Relaxed structures: Ca2HfIr3

The amount of W in Ca2HfIr3 was varied, by putting it in place of one Hf atom in cells of 36 and 24 atoms. In each cell the atoms and the lattice relaxed.

Ca2HfIr3 (P63/mmc), relaxed in HSE06:
{"group": "P6_3/mmc", "cell": {"a": 5.721, "c": 8.122}, "sites": [["Ca", "4f", "1/3", "2/3", 0.0691], ["Hf", "2a", 0, 0, 0], ["Ir", "6h", 0.1758, 0.3517, 0.75]]}

Ca2HfIr3 (P63/mmc), relaxed in HSE12s:
{"group": "P6_3/mmc", "cell": {"a": 5.726, "c": 8.085}, "sites": [["Ca", "4f", "1/3", "2/3", 0.0688], ["Hf", "2a", 0, 0, 0], ["Ir", "6h", 0.1758, 0.3515, 0.75]]}

W substituting for Hf in Ca2HfIr3 (P63/mmc), 16.7% W, relaxed in r2SCAN:
{"group": "R-3", "cell": {"a": 9.859, "c": 24.377}, "sites": [["Ca", "18f", 0.0001, 0.6681, 0.0234], ["Ca", "18f", 0.0004, 0.3344, 0.8566], ["Hf", "3b", 0, 0, 0.5], ["Hf", "6c", 0, 0, 0.166], ["Hf", "6c", 0, 0, 0.333], ["Ir", "18f", 0.0001, 0.1728, 0.08], ["Ir", "18f", 0.0027, 0.1781, 0.7505], ["Ir", "18f", 0.0028, 0.825, 0.5835], ["W", "3a", 0, 0, 0]]}

W substituting for Hf in Ca2HfIr3 (P63/mmc), 16.7% W, relaxed in PBEsol:
{"group": "R-3", "cell": {"a": 9.749, "c": 24.435}, "sites": [["Ca", "18f", 0.0001, 0.6681, 0.0235], ["Ca", "18f", 0.0004, 0.3343, 0.8567], ["Hf", "3b", 0, 0, 0.5], ["Hf", "6c", 0, 0, 0.1656], ["Hf", "6c", 0, 0, 0.333], ["Ir", "18f", 0, 0.173, 0.08], ["Ir", "18f", 0.0025, 0.1772, 0.7506], ["Ir", "18f", 0.0025, 0.8254, 0.5835], ["W", "3a", 0, 0, 0]]}

W substituting for Hf in Ca2HfIr3 (P63/mmc), 16.7% W, relaxed in HSE06:
{"group": "R-3", "cell": {"a": 9.887, "c": 24.22}, "sites": [["Ca", "18f", 0.0003, 0.3346, 0.8562], ["Ca", "18f", 0.0004, 0.668, 0.0232], ["Hf", "3b", 0, 0, 0.5], ["Hf", "6c", 0, 0, 0.1658], ["Hf", "6c", 0, 0, 0.3328], ["Ir", "18f", 0.0002, 0.828, 0.9205], ["Ir", "18f", 0.0026, 0.8254, 0.5836], ["Ir", "18f", 0.003, 0.178, 0.7507], ["W", "3a", 0, 0, 0]]}

W substituting for Hf in Ca2HfIr3 (P63/mmc), 16.7% W, relaxed in HSE12s:
{"group": "R-3", "cell": {"a": 9.89, "c": 24.125}, "sites": [["Ca", "18f", 0.0002, 0.6658, 0.8561], ["Ca", "18f", 0.0004, 0.3323, 0.0231], ["Hf", "3b", 0, 0, 0.5], ["Hf", "6c", 0, 0, 0.1659], ["Hf", "6c", 0, 0, 0.3328], ["Ir", "18f", 0.0002, 0.1719, 0.9207], ["Ir", "18f", 0.0024, 0.1771, 0.5836], ["Ir", "18f", 0.0027, 0.8249, 0.7507], ["W", "3a", 0, 0, 0]]}

W substituting for Hf in Ca2HfIr3 (P63/mmc), 25% W, relaxed in r2SCAN:
{"group": "P-3m1", "cell": {"a": 5.676, "c": 16.27}, "sites": [["Ca", "2d", "1/3", "2/3", 0.0347], ["Ca", "2d", "1/3", "2/3", 0.2138], ["Ca", "2d", "1/3", "2/3", 0.5354], ["Ca", "2d", "1/3", "2/3", 0.7166], ["Hf", "1b", 0, 0, 0.5], ["Hf", "2c", 0, 0, 0.2478], ["Ir", "6i", 0.1738, 0.3475, 0.8803], ["Ir", "6i", 0.1757, 0.3514, 0.3743], ["W", "1a", 0, 0, 0]]}

W substituting for Hf in Ca2HfIr3 (P63/mmc), 25% W, relaxed in PBEsol:
{"group": "P-3m1", "cell": {"a": 5.614, "c": 16.301}, "sites": [["Ca", "2d", "1/3", "2/3", 0.0348], ["Ca", "2d", "1/3", "2/3", 0.2136], ["Ca", "2d", "1/3", "2/3", 0.5355], ["Ca", "2d", "1/3", "2/3", 0.7162], ["Hf", "1b", 0, 0, 0.5], ["Hf", "2c", 0, 0, 0.2478], ["Ir", "6i", 0.1738, 0.3476, 0.8802], ["Ir", "6i", 0.1752, 0.3503, 0.3742], ["W", "1a", 0, 0, 0]]}

W substituting for Hf in Ca2HfIr3 (P63/mmc), 25% W, relaxed in HSE06:
{"group": "P-3m1", "cell": {"a": 5.689, "c": 16.173}, "sites": [["Ca", "2d", "1/3", "2/3", 0.0346], ["Ca", "2d", "1/3", "2/3", 0.2142], ["Ca", "2d", "1/3", "2/3", 0.5351], ["Ca", "2d", "1/3", "2/3", 0.7173], ["Hf", "1b", 0, 0, 0.5], ["Hf", "2c", 0, 0, 0.2473], ["Ir", "6i", 0.1732, 0.3464, 0.8812], ["Ir", "6i", 0.1753, 0.3506, 0.3741], ["W", "1a", 0, 0, 0]]}

W substituting for Hf in Ca2HfIr3 (P63/mmc), 25% W, relaxed in HSE12s:
{"group": "P-3m1", "cell": {"a": 5.69, "c": 16.113}, "sites": [["Ca", "2d", "1/3", "2/3", 0.0346], ["Ca", "2d", "1/3", "2/3", 0.2145], ["Ca", "2d", "1/3", "2/3", 0.5349], ["Ca", "2d", "1/3", "2/3", 0.7174], ["Hf", "1b", 0, 0, 0.5], ["Hf", "2c", 0, 0, 0.2474], ["Ir", "6i", 0.173, 0.346, 0.8814], ["Ir", "6i", 0.1751, 0.3502, 0.374], ["W", "1a", 0, 0, 0]]}
